Relaxed structures from a DFT study of the reaction O-H* + InMe3 → O-InMe2* + CH4 (first ligand exchange) on hydroxylated anatase TiO2(001), with 4.7 terminal OH per nm²

They can include metastable forms and reference structures, such as a clean host or a free molecule. Learned potentials proposed many of the starting structures, and made any amorphous part.

A slab (C2H17InO78Ti36), relaxed in r2SCAN+rVV10 with the first 63 atoms held:
134
Lattice="11.3252 0 0 0 11.3252 0 0 0 27.5" pbc="T T F"
H 8.209 0.358 6
H 1.219 0.565 6.51
H 5.074 3.08 6.616
O 7.602 0.597 6.709
H 11.316 2.146 6.725
O 0.296 0.587 6.818
O 3.492 0.589 6.821
H 3.692 1.567 6.768
H 7.426 2.144 6.76
O 11.254 3.138 6.788
O 4.137 3.077 6.883
O 7.269 3.125 6.881
O 0.017 5.879 7.621
O 3.733 5.895 7.627
O 7.56 5.909 7.598
O 11.28 9.149 7.622
O 3.805 9.166 7.598
O 7.571 9.197 7.658
Ti 11.31 4.165 8.206
Ti 3.755 10.856 8.22
Ti 7.536 10.867 8.233
Ti 3.772 4.221 8.28
Ti 7.527 4.213 8.252
Ti 11.322 10.812 8.269
Ti -0.001 7.499 8.414
Ti 3.772 7.538 8.405
Ti 7.549 7.511 8.417
O 5.666 11.151 8.643
O 1.909 3.917 8.657
O 9.411 4.004 8.693
O 9.453 11.131 8.65
O 5.644 4.198 8.778
O 5.663 7.532 8.775
O 9.434 7.519 8.785
O 1.884 7.566 8.78
O 1.871 10.9 8.752
O 3.765 3.738 10.233
O 7.541 3.722 10.218
O 11.323 3.737 10.187
O 7.551 11.246 10.197
O 11.315 11.25 10.237
O 3.781 11.277 10.204
O 3.774 7.502 10.328
O 7.546 7.479 10.333
O 11.324 7.494 10.337
Ti 1.874 3.714 10.639
Ti 9.431 3.734 10.633
Ti 5.655 11.305 10.639
Ti 9.438 11.298 10.65
Ti 5.659 3.75 10.664
Ti 1.887 7.501 10.727
Ti 5.658 7.518 10.728
Ti 9.437 7.509 10.728
Ti 1.89 11.271 10.658
O 1.876 1.839 11.058
O 5.665 1.846 11.059
O 9.434 1.844 11.06
O 1.883 5.615 11.093
O 5.657 5.631 11.125
O 9.435 5.617 11.103
O 1.894 9.389 11.119
O 5.66 9.404 11.093
O 9.427 9.398 11.096
O 5.635 11.289 12.61
O 9.423 11.292 12.629
O 1.854 3.718 12.669
O 5.674 3.721 12.695
O 9.441 3.72 12.679
O 1.902 7.511 12.674
O 5.645 7.518 12.695
O 9.439 7.508 12.691
O 1.898 11.295 12.655
Ti 1.899 9.414 13.04
Ti 5.647 9.411 13.031
Ti 9.424 9.41 13.024
Ti 5.64 1.838 13.08
Ti 1.882 1.865 13.095
Ti 9.411 1.858 13.083
Ti 1.912 5.614 13.108
Ti 5.659 5.597 13.139
Ti 9.438 5.594 13.123
O 3.77 9.405 13.445
O 7.54 9.395 13.418
O 11.324 9.403 13.416
O 3.751 1.843 13.539
O 7.542 1.8 13.492
O 11.309 1.78 13.529
O 0.004 5.611 13.545
O 3.778 5.561 13.545
O 7.561 5.617 13.57
O 5.665 1.489 14.992
O 1.886 6.046 15.004
O 1.876 9.441 14.997
O 5.661 9.488 14.982
O 9.433 9.46 14.966
O 9.4 1.695 15.071
O 1.858 1.759 15.104
O 9.472 5.83 15.085
O 5.664 5.875 15.083
Ti 7.541 9.409 15.339
Ti 11.318 9.44 15.318
Ti 3.774 9.45 15.379
Ti 7.534 1.385 15.465
Ti 3.777 1.455 15.526
Ti 11.324 1.455 15.474
Ti 0.015 6.115 15.486
Ti 3.779 6.113 15.55
Ti 7.56 6.07 15.549
O 7.565 7.789 16.127
O 11.283 7.797 16.1
O 7.581 11.061 16.137
O 11.302 11.115 16.087
O 3.806 7.836 16.172
O 3.728 11.098 16.171
O 7.278 2.501 16.918
O 4.022 2.564 16.883
O 11.141 2.589 16.949
H 3.871 3.562 16.925
O 3.559 5.077 16.926
H 0.092 4.094 16.98
H 7.545 4.071 17.026
O 0.289 5.084 16.996
O 7.596 5.063 16.99
H 6.362 2.482 17.243
H 10.325 2.477 17.453
H 1.785 7.972 17.901
In 2.022 5.347 18.472
H 1.783 2.666 18.673
C 1.932 7.449 18.843
H 2.865 7.785 19.294
C 2.03 3.426 19.411
H 1.105 7.675 19.515
H 3.027 3.225 19.804
H 1.311 3.392 20.228

A slab (C2H17InO78Ti36), relaxed in r2SCAN+rVV10 with the first 63 atoms held:
134
Lattice="11.3252 0 0 0 11.3252 0 0 0 27.5" pbc="T T F"
H 8.209 0.358 6
H 1.219 0.565 6.51
H 5.074 3.08 6.616
O 7.602 0.597 6.709
H 11.316 2.146 6.725
O 0.296 0.587 6.818
O 3.492 0.589 6.821
H 3.692 1.567 6.768
H 7.426 2.144 6.76
O 11.254 3.138 6.788
O 4.137 3.077 6.883
O 7.269 3.125 6.881
O 0.017 5.879 7.621
O 3.733 5.895 7.627
O 7.56 5.909 7.598
O 11.28 9.149 7.622
O 3.805 9.166 7.598
O 7.571 9.197 7.658
Ti 11.31 4.165 8.206
Ti 3.755 10.856 8.22
Ti 7.536 10.867 8.233
Ti 3.772 4.221 8.28
Ti 7.527 4.213 8.252
Ti 11.322 10.812 8.269
Ti -0.001 7.499 8.414
Ti 3.772 7.538 8.405
Ti 7.549 7.511 8.417
O 9.453 11.131 8.65
O 5.666 11.151 8.643
O 1.91 3.917 8.657
O 9.411 4.004 8.693
O 5.644 4.198 8.778
O 5.663 7.532 8.775
O 9.434 7.519 8.785
O 1.884 7.566 8.78
O 1.871 10.9 8.752
O 3.765 3.738 10.233
O 7.541 3.722 10.218
O 11.323 3.737 10.187
O 7.551 11.246 10.197
O 11.315 11.25 10.237
O 3.781 11.277 10.204
O 3.774 7.502 10.328
O 7.546 7.479 10.333
O 11.324 7.494 10.337
Ti 1.874 3.714 10.639
Ti 9.431 3.734 10.633
Ti 5.655 11.305 10.639
Ti 9.438 11.298 10.65
Ti 5.659 3.75 10.664
Ti 1.887 7.501 10.727
Ti 5.658 7.518 10.728
Ti 9.437 7.51 10.728
Ti 1.89 11.271 10.658
O 1.876 1.839 11.058
O 5.665 1.846 11.06
O 9.434 1.844 11.06
O 1.883 5.615 11.093
O 5.657 5.632 11.125
O 9.435 5.617 11.103
O 1.894 9.389 11.119
O 5.66 9.404 11.093
O 9.427 9.398 11.096
O 1.899 11.273 12.617
O 5.654 11.301 12.629
O 9.421 11.3 12.638
O 1.876 3.719 12.671
O 5.652 3.733 12.694
O 9.442 3.731 12.68
O 1.878 7.495 12.702
O 5.672 7.524 12.69
O 9.433 7.517 12.677
Ti 1.888 9.394 13.039
Ti 5.667 9.422 13.033
Ti 9.421 9.421 13.031
Ti 1.889 1.816 13.069
Ti 5.65 1.854 13.109
Ti 9.419 1.871 13.099
Ti 1.886 5.57 13.111
Ti 5.683 5.608 13.125
Ti 9.417 5.612 13.114
O 3.774 9.422 13.431
O 7.547 9.431 13.433
O 11.321 9.434 13.426
O 11.315 1.822 13.497
O 3.762 1.857 13.515
O 7.55 5.598 13.54
O 7.545 1.837 13.551
O 0.011 5.626 13.563
O 3.765 5.645 13.555
O 1.869 1.37 14.948
O 9.441 5.979 15.031
O 1.883 9.433 14.99
O 5.659 9.429 14.981
O 9.437 9.386 14.981
O 5.625 1.613 15.05
O 9.462 1.704 15.08
O 1.89 5.7 15.144
O 5.662 5.883 15.08
Ti 3.778 9.416 15.349
Ti 11.32 9.415 15.334
Ti 11.324 1.392 15.442
Ti 7.547 9.44 15.369
Ti 3.743 1.384 15.491
Ti 7.531 1.457 15.532
Ti 3.768 6.059 15.505
Ti 11.317 6.063 15.51
Ti 7.553 6.114 15.564
O 0.048 7.742 16.097
O 3.752 7.739 16.096
O 11.273 11.053 16.125
O 7.527 7.823 16.183
O 3.787 11.029 16.167
O 7.568 11.08 16.151
O 3.415 2.491 16.843
O 0.417 2.6 16.784
O 7.477 2.556 16.893
H 7.522 3.561 16.94
H 1.372 2.587 17.001
H 3.636 3.464 16.952
H 11.29 4.058 16.982
O 3.983 4.972 17
O 11.035 5.035 17.024
O 7.693 5.102 16.975
H 4.86 5.007 17.403
H 10.083 7.85 18.25
In 9.3 5.28 18.495
H 9.813 2.637 18.678
H 8.375 7.807 18.724
C 9.357 7.376 18.909
C 9.343 3.332 19.372
H 8.326 2.994 19.567
H 9.645 7.552 19.945
H 9.907 3.35 20.304

A slab (C2H17InO78Ti36), relaxed in r2SCAN+rVV10 with the first 63 atoms held:
134
Lattice="11.3252 0 0 0 11.3252 0 0 0 27.5" pbc="T T F"
H 8.209 0.358 6
H 1.219 0.565 6.51
H 5.074 3.08 6.616
O 7.602 0.597 6.709
H 11.316 2.146 6.725
O 0.296 0.587 6.818
O 3.492 0.589 6.821
H 3.692 1.567 6.768
H 7.426 2.144 6.76
O 11.254 3.138 6.788
O 4.137 3.077 6.883
O 7.269 3.125 6.881
O 0.017 5.879 7.621
O 3.733 5.895 7.627
O 7.56 5.909 7.598
O 11.28 9.149 7.622
O 3.805 9.166 7.598
O 7.571 9.197 7.658
Ti 11.31 4.165 8.206
Ti 3.755 10.856 8.22
Ti 7.536 10.867 8.233
Ti 3.772 4.221 8.28
Ti 7.527 4.213 8.252
Ti 11.322 10.812 8.269
Ti -0.001 7.499 8.414
Ti 3.772 7.538 8.405
Ti 7.549 7.511 8.417
O 9.453 11.131 8.65
O 5.666 11.151 8.643
O 1.91 3.917 8.657
O 9.411 4.004 8.693
O 5.644 4.198 8.778
O 5.663 7.532 8.775
O 9.434 7.519 8.785
O 1.884 7.566 8.78
O 1.871 10.9 8.752
O 3.765 3.738 10.233
O 7.541 3.722 10.218
O 11.323 3.737 10.187
O 7.551 11.246 10.197
O 11.315 11.25 10.237
O 3.781 11.277 10.204
O 3.774 7.502 10.328
O 7.546 7.479 10.333
O 11.324 7.494 10.337
Ti 1.874 3.714 10.639
Ti 9.431 3.734 10.633
Ti 5.655 11.305 10.639
Ti 9.438 11.298 10.65
Ti 5.659 3.75 10.664
Ti 1.887 7.501 10.727
Ti 5.658 7.518 10.728
Ti 9.437 7.51 10.728
Ti 1.89 11.271 10.658
O 1.876 1.839 11.058
O 5.665 1.846 11.06
O 9.434 1.844 11.06
O 1.883 5.615 11.093
O 5.657 5.632 11.125
O 9.435 5.617 11.103
O 1.894 9.389 11.119
O 5.66 9.404 11.093
O 9.427 9.398 11.096
O 5.648 11.284 12.603
O 9.453 11.295 12.634
O 1.888 3.725 12.672
O 5.669 3.727 12.693
O 9.411 3.728 12.678
O 1.87 7.512 12.674
O 5.661 7.518 12.697
O 9.443 7.511 12.69
O 1.875 11.291 12.65
Ti 1.876 9.412 13.044
Ti 5.658 9.409 13.031
Ti 9.441 9.415 13.034
Ti 5.656 1.83 13.076
Ti 1.879 1.855 13.105
Ti 9.442 1.863 13.094
Ti 1.88 5.606 13.094
Ti 5.668 5.59 13.123
Ti 9.426 5.598 13.123
O 3.765 9.416 13.436
O 7.552 9.417 13.424
O 7.549 1.827 13.508
O 3.772 1.859 13.529
O 11.316 1.875 13.535
O 3.776 5.631 13.529
O 11.319 5.584 13.545
O 11.322 9.408 13.457
O 7.539 5.631 13.575
O 5.669 1.379 14.962
O 1.889 6.007 14.997
O 1.876 9.413 15.007
O 5.661 9.427 14.976
O 9.44 9.422 14.989
O 1.895 1.57 15.057
O 9.408 1.597 15.069
O 5.63 5.77 15.121
O 9.449 5.85 15.07
Ti 7.546 9.382 15.345
Ti 3.773 9.402 15.354
Ti 11.319 9.374 15.389
Ti 7.537 1.347 15.461
Ti 3.792 1.373 15.492
Ti 11.322 1.392 15.524
Ti 0.004 6.037 15.507
Ti 3.769 6.078 15.482
Ti 7.554 6.042 15.565
O 3.799 7.752 16.127
O 7.538 7.755 16.139
O 11.305 7.752 16.156
O 3.758 11.019 16.174
O 7.57 11.017 16.153
O 11.313 11.011 16.295
O 4.061 2.467 16.866
O 7.186 2.49 16.862
H 3.843 3.445 16.932
O 0.22 4.907 16.857
O 3.408 4.935 16.894
O 11.317 2.318 16.981
H 0.08 3.925 16.975
H 7.554 4.046 17.042
O 7.616 5.037 17.004
H 6.242 2.499 17.108
H 2.463 4.914 17.129
H 2.548 11.258 18.284
In 11.298 0.672 18.486
H 8.847 10.885 18.53
H 8.696 1.323 18.619
C 2.02 0.512 19.04
C 9.244 0.461 18.996
H 2.453 1.511 19.072
H 2.125 0.034 20.012
H 9.125 0.392 20.076
